Relaxed structures: P4/mmm NbRu(111) on P63/mcm Y5Si3(10-10)

6 cells of NbRu(111) on 2 of Y5Si3(10-10), with [11-2] along [1-210]; the film is strained by +4.9% and −1.1% in the plane and −2.4% along its normal. The learned potential PET-MAD placed the film on the substrate, for up to three pairs of terminations. DFT then relaxed up to 6 Å on each side of the interface, with the rest of the substrate held and the rest of the film rigid, and the same atoms of each slab alone.

The interface (42 Nb, 42 Ru, 24 Si and 40 Y atoms), relaxed in r2SCAN+rVV10:
148
Lattice="0 8.4368 0 -12.7556 0 0 0 0 40.32" pbc="T T F"
Si -7.964 2.404 7.414
Si -1.586 2.404 7.414
Si -11.147 6.027 7.417
Si -4.77 6.027 7.417
Y -9.567 0.005 7.824
Y -3.19 0.005 7.824
Y -6.379 8.428 7.824
Y -0.001 8.428 7.824
Y -11.176 3.236 8.255
Y -4.799 3.236 8.255
Y -7.991 5.195 8.254
Y -1.613 5.195 8.254
Si -11.165 0.955 10.182
Si -4.787 0.955 10.182
Y -7.975 2.166 10.215
Y -1.597 2.166 10.215
Y -11.162 6.266 10.214
Y -4.785 6.266 10.214
Si -7.978 7.477 10.181
Si -1.6 7.477 10.181
Y -11.165 3.198 11.968
Y -4.788 3.198 11.968
Y -7.971 5.238 11.967
Y -1.594 5.238 11.967
Y -9.567 0 12.623
Y -6.378 0 12.623
Y -3.189 0 12.623
Y 0 0 12.623
Si -7.972 2.557 13.066
Si -1.594 2.557 13.066
Si -11.161 5.88 13.066
Si -4.783 5.88 13.066
Si -11.161 1.662 14.616
Si -4.783 1.662 14.616
Si -7.972 6.775 14.616
Si -1.594 6.775 14.616
Y -9.567 4.218 15.059
Y -6.378 4.218 15.059
Y -3.189 4.218 15.059
Y 0 4.218 15.059
Y -8.025 1.027 15.699
Y -1.571 0.999 15.728
Y -11.155 7.419 15.662
Y -4.766 7.395 15.808
Y -4.752 2.131 17.425
Y -11.19 2.152 17.41
Si -11.119 5.155 17.374
Si -7.974 3.347 17.453
Si -1.66 3.263 17.472
Si -4.77 5.127 17.59
Y -7.817 6.332 17.646
Y -1.705 6.298 17.56
Y -11.138 7.527 19.077
Y -8.245 0.998 19.225
Y -1.437 0.841 19.296
Y -12.739 4.315 19.616
Y -9.638 4.336 19.795
Si -5.53 1.229 19.883
Y -4.536 7.052 20.016
Si -11.101 1.875 20.243
Y -6.476 3.86 20.208
Y -3.01 3.679 20.307
Si -8.926 7.012 20.87
Si -0.45 7.026 20.962
Ru -6.792 6.403 21.582
Ru -0.404 2.196 21.694
Ru -2.495 6.142 21.715
Ru -4.502 1.969 21.83
Ru -8.933 2.061 21.774
Ru -11.022 6.228 21.753
Nb -6.763 0.604 22.205
Nb -11.126 0.32 22.348
Nb -2.306 0.503 22.399
Nb -0.468 4.694 22.563
Nb -8.589 4.754 22.675
Nb -4.798 4.818 22.7
Ru -4.598 7.668 23.207
Ru -10.956 3.548 23.314
Ru -8.916 7.699 23.276
Ru -6.726 3.115 23.456
Ru -2.502 3.303 23.459
Ru -0.348 7.408 23.487
Nb -9.102 1.764 24.235
Nb -0.148 1.861 24.233
Nb -4.572 1.721 24.276
Nb -10.87 6.002 24.328
Nb -6.66 6.189 24.297
Nb -2.717 6.132 24.36
Ru -6.794 0.519 24.97
Ru -2.414 0.527 25.021
Ru -0.366 4.749 25.107
Ru -11.01 0.133 25.223
Ru -8.821 4.384 25.244
Ru -4.625 4.286 25.307
Nb -11.08 3.071 26.04
Nb -2.318 3.054 26.029
Nb -8.676 7.214 25.979
Nb -4.694 7.289 25.984
Nb -6.776 2.956 26.057
Nb -0.478 7.249 26.091
Ru -8.854 1.498 26.934
Ru -4.603 1.498 26.934
Ru -0.351 1.498 26.934
Ru -10.98 5.716 26.934
Ru -6.729 5.716 26.934
Ru -2.477 5.716 26.934
Nb -8.854 4.209 27.82
Nb -4.603 4.209 27.82
Nb -0.351 4.209 27.82
Nb -10.98 8.428 27.82
Nb -6.729 8.428 27.82
Nb -2.477 8.428 27.82
Ru -10.98 2.688 28.787
Ru -6.728 2.688 28.787
Ru -2.477 2.688 28.787
Ru -8.854 6.907 28.787
Ru -4.602 6.907 28.787
Ru -0.35 6.907 28.787
Nb -8.852 1.294 29.612
Nb -4.601 1.294 29.612
Nb -0.349 1.294 29.612
Nb -10.978 5.513 29.612
Nb -6.726 5.513 29.612
Nb -2.474 5.513 29.612
Ru -8.851 4.014 30.5
Ru -4.599 4.014 30.5
Ru -0.347 4.014 30.5
Ru -10.977 8.232 30.5
Ru -6.725 8.232 30.5
Ru -2.473 8.232 30.5
Nb -10.976 2.599 31.571
Nb -6.724 2.599 31.571
Nb -2.472 2.599 31.571
Nb -8.85 6.817 31.571
Nb -4.598 6.817 31.571
Nb -0.346 6.817 31.571
Ru -8.849 1.177 32.175
Ru -4.597 1.177 32.175
Ru -0.345 1.177 32.175
Ru -10.975 5.396 32.175
Ru -6.723 5.396 32.175
Ru -2.471 5.396 32.175
Nb -8.845 4.062 32.947
Nb -4.594 4.062 32.947
Nb -0.342 4.062 32.947
Nb -10.971 8.281 32.947
Nb -6.72 8.281 32.947
Nb -2.468 8.281 32.947

The strained slab of P4/mmm NbRu(111) alone (42 Nb and 42 Ru atoms), relaxed in r2SCAN+rVV10:
84
Lattice="0 8.4368 0 -12.7556 0 0 0 0 25.6" pbc="T T F"
Ru -4.654 2.021 7.283
Ru -11.032 6.24 7.283
Ru -9.188 2.037 7.373
Ru -0.114 2.04 7.373
Ru -6.492 6.258 7.373
Ru -2.81 6.256 7.373
Nb -11.029 0.264 7.918
Nb -6.919 0.536 7.855
Nb -2.383 0.538 7.855
Nb -4.651 4.482 7.918
Nb -8.761 4.757 7.855
Nb -0.541 4.754 7.855
Ru -11.027 3.641 8.723
Ru -4.65 7.859 8.723
Ru -6.85 3.246 8.779
Ru -2.453 3.241 8.778
Ru -8.831 7.46 8.778
Ru -0.472 7.464 8.778
Nb -4.652 1.817 9.65
Nb -9.133 1.855 9.689
Nb -0.167 1.855 9.69
Nb -11.03 6.036 9.65
Nb -6.545 6.074 9.69
Nb -2.755 6.074 9.689
Ru -6.836 0.548 10.423
Ru -2.466 0.551 10.422
Ru -8.844 4.77 10.422
Ru -0.458 4.766 10.423
Ru -11.028 0.119 10.659
Ru -4.65 4.338 10.659
Nb -6.921 3.062 11.472
Nb -2.383 3.061 11.471
Nb -11.027 3.161 11.459
Nb -8.761 7.279 11.471
Nb -0.544 7.281 11.472
Nb -4.649 7.379 11.459
Ru -8.903 1.506 12.348
Ru -4.651 1.506 12.348
Ru -0.399 1.506 12.348
Ru -11.029 5.724 12.348
Ru -6.777 5.724 12.348
Ru -2.525 5.724 12.348
Nb -8.903 4.218 13.235
Nb -4.651 4.218 13.235
Nb -0.399 4.218 13.235
Nb -11.029 8.436 13.235
Nb -6.777 8.436 13.235
Nb -2.525 8.436 13.235
Ru -11.029 2.697 14.202
Ru -6.777 2.697 14.202
Ru -2.525 2.697 14.202
Ru -8.903 6.915 14.202
Ru -4.651 6.915 14.202
Ru -0.399 6.915 14.202
Nb -8.901 1.303 15.026
Nb -4.649 1.303 15.026
Nb -0.397 1.303 15.026
Nb -11.027 5.521 15.026
Nb -6.775 5.521 15.026
Nb -2.523 5.521 15.026
Ru -8.899 4.022 15.914
Ru -4.647 4.022 15.914
Ru -0.396 4.022 15.914
Ru -11.025 8.241 15.914
Ru -6.773 8.241 15.914
Ru -2.521 8.241 15.914
Nb -11.024 2.607 16.986
Nb -6.772 2.607 16.986
Nb -2.52 2.607 16.986
Nb -8.898 6.825 16.986
Nb -4.646 6.825 16.986
Nb -0.395 6.825 16.986
Ru -8.898 1.185 17.59
Ru -4.646 1.185 17.59
Ru -0.394 1.185 17.59
Ru -11.024 5.404 17.59
Ru -6.772 5.404 17.59
Ru -2.52 5.404 17.59
Nb -8.894 4.071 18.361
Nb -4.642 4.071 18.361
Nb -0.39 4.071 18.361
Nb -11.02 8.289 18.361
Nb -6.768 8.289 18.361
Nb -2.516 8.289 18.361

The interface (42 Nb, 42 Ru, 24 Si and 40 Y atoms), relaxed in r2SCAN+rVV10:
148
Lattice="0 8.4368 0 -12.7556 0 0 0 0 38.4" pbc="T T F"
Y -7.973 1.085 6.567
Y -1.595 1.085 6.567
Y -11.158 7.353 6.565
Y -4.78 7.353 6.565
Y -12.753 4.222 7.14
Y -9.56 4.218 7.134
Y -6.375 4.222 7.14
Y -3.182 4.218 7.134
Si -11.155 1.629 7.409
Si -4.778 1.629 7.409
Si -7.974 6.803 7.415
Si -1.596 6.803 7.415
Si -7.971 2.568 9.067
Si -1.594 2.568 9.067
Si -11.155 5.871 9.068
Si -4.777 5.871 9.068
Y -12.753 -0.001 9.508
Y -9.564 0.003 9.509
Y -6.375 -0.001 9.508
Y -3.186 0.003 9.509
Y -11.162 3.181 10.165
Y -4.784 3.181 10.165
Y -7.974 5.257 10.165
Y -1.596 5.257 10.165
Si -11.161 0.895 11.938
Si -4.783 0.895 11.938
Y -7.972 2.165 11.938
Y -1.594 2.165 11.938
Y -11.161 6.272 11.938
Y -4.783 6.272 11.938
Si -7.972 7.542 11.938
Si -1.594 7.542 11.938
Y -11.161 3.192 13.716
Y -4.783 3.192 13.716
Y -7.972 5.245 13.716
Y -1.594 5.245 13.716
Y -9.567 0 14.373
Y -6.378 0 14.373
Y -3.189 0 14.373
Y 0 0 14.373
Si -7.808 2.548 14.842
Si -1.71 2.554 14.77
Si -11.131 5.91 14.759
Si -4.895 5.88 14.901
Si -11.22 1.663 16.305
Si -1.563 6.793 16.347
Si -4.756 1.687 16.412
Si -7.946 6.772 16.392
Y -0.03 4.214 16.531
Y -9.519 4.12 16.582
Y -3.223 4.316 16.809
Y -1.538 1.033 17.398
Y -11.271 7.511 17.434
Y -7.996 1.021 17.524
Y -6.404 4.161 17.465
Y -4.926 7.454 17.572
Si -11.094 5.012 18.602
Si -1.638 3.37 19.066
Y -11.499 2.239 19.239
Y -4.016 1.838 19.314
Y -1.303 6.398 19.279
Y -8.771 6.588 19.259
Si -8.131 2.949 19.664
Si -5.377 5.846 19.879
Ru -6.495 1.139 20.086
Ru -1.194 0.901 20.446
Ru -9.379 0.938 20.612
Ru -3.29 4.731 20.551
Ru -11.7 5.489 20.699
Ru -7.437 4.947 20.829
Nb -11.656 7.989 21.093
Nb -3.633 7.694 21.264
Nb -5.394 3.482 21.388
Nb -7.135 7.71 21.475
Nb -0.858 3.627 21.56
Nb -9.889 3.818 21.577
Ru -1.189 6.612 22.13
Ru -9.57 6.586 22.232
Ru -11.689 1.993 22.334
Ru -3.207 2.18 22.28
Ru -7.611 2.35 22.291
Ru -5.294 6.103 22.408
Nb -1.191 0.63 23.005
Nb -5.429 0.732 22.955
Nb -9.42 0.611 23.126
Nb -2.973 4.924 23.192
Nb -7.631 4.854 23.328
Nb -11.841 5 23.301
Ru -11.745 7.843 23.857
Ru -3.262 7.786 23.943
Ru -5.34 3.567 23.991
Ru -1.102 3.115 24.196
Ru -9.639 3.17 24.191
Ru -7.398 7.439 24.165
Nb -11.736 1.777 24.948
Nb -7.295 1.839 24.892
Nb -3.419 1.867 24.869
Nb -9.795 6.119 24.852
Nb -1.038 6.169 24.866
Nb -5.205 6.082 24.99
Ru -9.607 0.346 25.831
Ru -5.355 0.346 25.831
Ru -1.103 0.346 25.831
Ru -11.733 4.564 25.831
Ru -7.481 4.564 25.831
Ru -3.229 4.564 25.831
Nb -9.607 3.057 26.718
Nb -5.355 3.057 26.718
Nb -1.103 3.057 26.718
Nb -11.733 7.276 26.718
Nb -7.481 7.276 26.718
Nb -3.229 7.276 26.718
Ru -11.732 1.536 27.685
Ru -7.481 1.536 27.685
Ru -3.229 1.536 27.685
Ru -9.607 5.755 27.685
Ru -5.355 5.755 27.685
Ru -1.103 5.755 27.685
Nb -9.605 0.142 28.509
Nb -5.353 0.142 28.509
Nb -1.101 0.142 28.509
Nb -11.73 4.361 28.509
Nb -7.479 4.361 28.509
Nb -3.227 4.361 28.509
Ru -9.603 2.862 29.397
Ru -5.351 2.862 29.397
Ru -1.099 2.862 29.397
Ru -11.729 7.08 29.397
Ru -7.477 7.08 29.397
Ru -3.225 7.08 29.397
Nb -11.728 1.447 30.469
Nb -7.476 1.447 30.469
Nb -3.224 1.447 30.469
Nb -9.602 5.665 30.469
Nb -5.35 5.665 30.469
Nb -1.098 5.665 30.469
Ru -9.601 0.025 31.073
Ru -5.35 0.025 31.073
Ru -1.098 0.025 31.073
Ru -11.727 4.244 31.073
Ru -7.476 4.244 31.073
Ru -3.224 4.244 31.073
Nb -9.598 2.91 31.844
Nb -5.346 2.91 31.844
Nb -1.094 2.91 31.844
Nb -11.724 7.129 31.844
Nb -7.472 7.129 31.844
Nb -3.22 7.129 31.844

The interface (42 Nb, 42 Ru, 24 Si and 40 Y atoms), relaxed in r2SCAN+rVV10:
148
Lattice="0 8.4368 0 -12.7556 0 0 0 0 40.32" pbc="T T F"
Y -11.173 2.402 7.402
Y -4.795 2.402 7.402
Y -7.967 6.036 7.404
Y -1.589 6.036 7.404
Si -7.977 3.218 7.594
Si -1.599 3.218 7.594
Si -11.164 5.213 7.599
Si -4.786 5.213 7.599
Y -7.974 1.034 9.237
Y -1.597 1.034 9.237
Y -11.163 7.401 9.239
Y -4.786 7.401 9.239
Y -9.565 4.219 9.933
Y -6.377 4.215 9.935
Y -3.187 4.219 9.933
Y 0.001 4.215 9.935
Si -11.155 1.646 10.222
Si -4.778 1.646 10.222
Si -7.971 6.79 10.225
Si -1.593 6.79 10.225
Si -7.972 2.544 11.896
Si -1.594 2.544 11.896
Si -11.162 5.892 11.897
Si -4.784 5.892 11.897
Y -9.567 0 12.315
Y -6.378 0 12.315
Y -3.189 0 12.315
Y 0 0 12.315
Y -11.161 3.192 12.972
Y -4.783 3.192 12.972
Y -7.972 5.245 12.972
Y -1.594 5.245 12.972
Si -11.161 0.895 14.75
Si -4.783 0.895 14.75
Y -7.972 2.165 14.75
Y -1.594 2.165 14.75
Y -11.161 6.272 14.75
Y -4.783 6.272 14.75
Si -7.972 7.542 14.75
Si -1.594 7.542 14.75
Y -1.594 5.278 16.485
Y -11.091 3.185 16.602
Y -4.854 3.185 16.602
Y -7.972 5.305 16.901
Y -12.744 8.4 17.083
Y -3.199 8.4 17.084
Y -9.616 0.049 17.169
Y -6.327 0.048 17.168
Si -1.591 2.62 17.479
Si -11.059 5.891 17.635
Si -4.883 5.891 17.635
Si -7.971 2.498 17.655
Si -1.592 6.808 19.07
Si -11.341 1.6 19.27
Si -4.603 1.599 19.273
Y -3.164 4.302 19.419
Y -0.022 4.304 19.423
Y -1.593 1.169 19.865
Y -7.967 0.532 20.086
Y -9.691 3.798 20.081
Y -6.248 3.8 20.081
Si -7.97 6.15 20.076
Y -4.186 7.449 20.278
Y -11.754 7.451 20.279
Ru -12.193 2.296 21.625
Ru -3.743 2.3 21.623
Ru -1.591 6.464 21.563
Ru -9.85 6.507 21.813
Ru -6.086 6.506 21.813
Ru -7.968 2.412 21.933
Nb -10.196 0.992 22.378
Nb -5.738 0.993 22.377
Nb -12.111 5.042 22.411
Nb -3.822 5.042 22.41
Nb -1.589 0.727 22.65
Nb -7.968 4.983 22.576
Ru -1.589 3.832 23.189
Ru -7.967 8.231 23.318
Ru -10.154 3.701 23.407
Ru -5.78 3.701 23.407
Ru -12.165 7.818 23.367
Ru -3.77 7.819 23.366
Nb -1.589 6.394 24.207
Nb -12.438 2.315 24.257
Nb -3.496 2.316 24.257
Nb -9.905 6.583 24.326
Nb -6.028 6.583 24.326
Nb -7.967 2.217 24.361
Ru -10.152 0.974 25.02
Ru -5.781 0.974 25.02
Ru -12.2 5.18 25.021
Ru -3.734 5.18 25.021
Ru -1.589 0.483 25.227
Ru -7.967 4.788 25.244
Nb -10.263 3.499 26.035
Nb -5.671 3.499 26.035
Nb -1.589 3.548 25.993
Nb -12.091 7.717 26.025
Nb -3.843 7.718 26.025
Nb -7.967 7.794 26.033
Ru -12.219 1.941 26.916
Ru -7.967 1.941 26.916
Ru -3.715 1.941 26.916
Ru -10.093 6.16 26.916
Ru -5.841 6.16 26.916
Ru -1.589 6.16 26.916
Nb -10.093 0.434 27.803
Nb -5.841 0.434 27.803
Nb -1.589 0.434 27.803
Nb -12.219 4.653 27.803
Nb -7.967 4.653 27.803
Nb -3.715 4.653 27.803
Ru -10.092 3.132 28.77
Ru -5.841 3.132 28.77
Ru -1.589 3.132 28.77
Ru -12.218 7.35 28.77
Ru -7.966 7.35 28.77
Ru -3.715 7.35 28.77
Nb -12.216 1.738 29.594
Nb -7.965 1.738 29.594
Nb -3.713 1.738 29.594
Nb -10.091 5.956 29.594
Nb -5.839 5.956 29.594
Nb -1.587 5.956 29.594
Ru -10.089 0.239 30.482
Ru -5.837 0.239 30.482
Ru -1.585 0.239 30.482
Ru -12.215 4.457 30.482
Ru -7.963 4.457 30.482
Ru -3.711 4.457 30.482
Nb -10.088 3.042 31.554
Nb -5.836 3.042 31.554
Nb -1.584 3.042 31.554
Nb -12.214 7.26 31.554
Nb -7.962 7.26 31.554
Nb -3.71 7.26 31.554
Ru -12.213 1.62 32.158
Ru -7.962 1.62 32.158
Ru -3.71 1.62 32.158
Ru -10.087 5.839 32.158
Ru -5.836 5.839 32.158
Ru -1.584 5.839 32.158
Nb -10.084 0.287 32.929
Nb -5.832 0.287 32.929
Nb -1.58 0.287 32.929
Nb -12.21 4.506 32.929
Nb -7.958 4.506 32.929
Nb -3.706 4.506 32.929
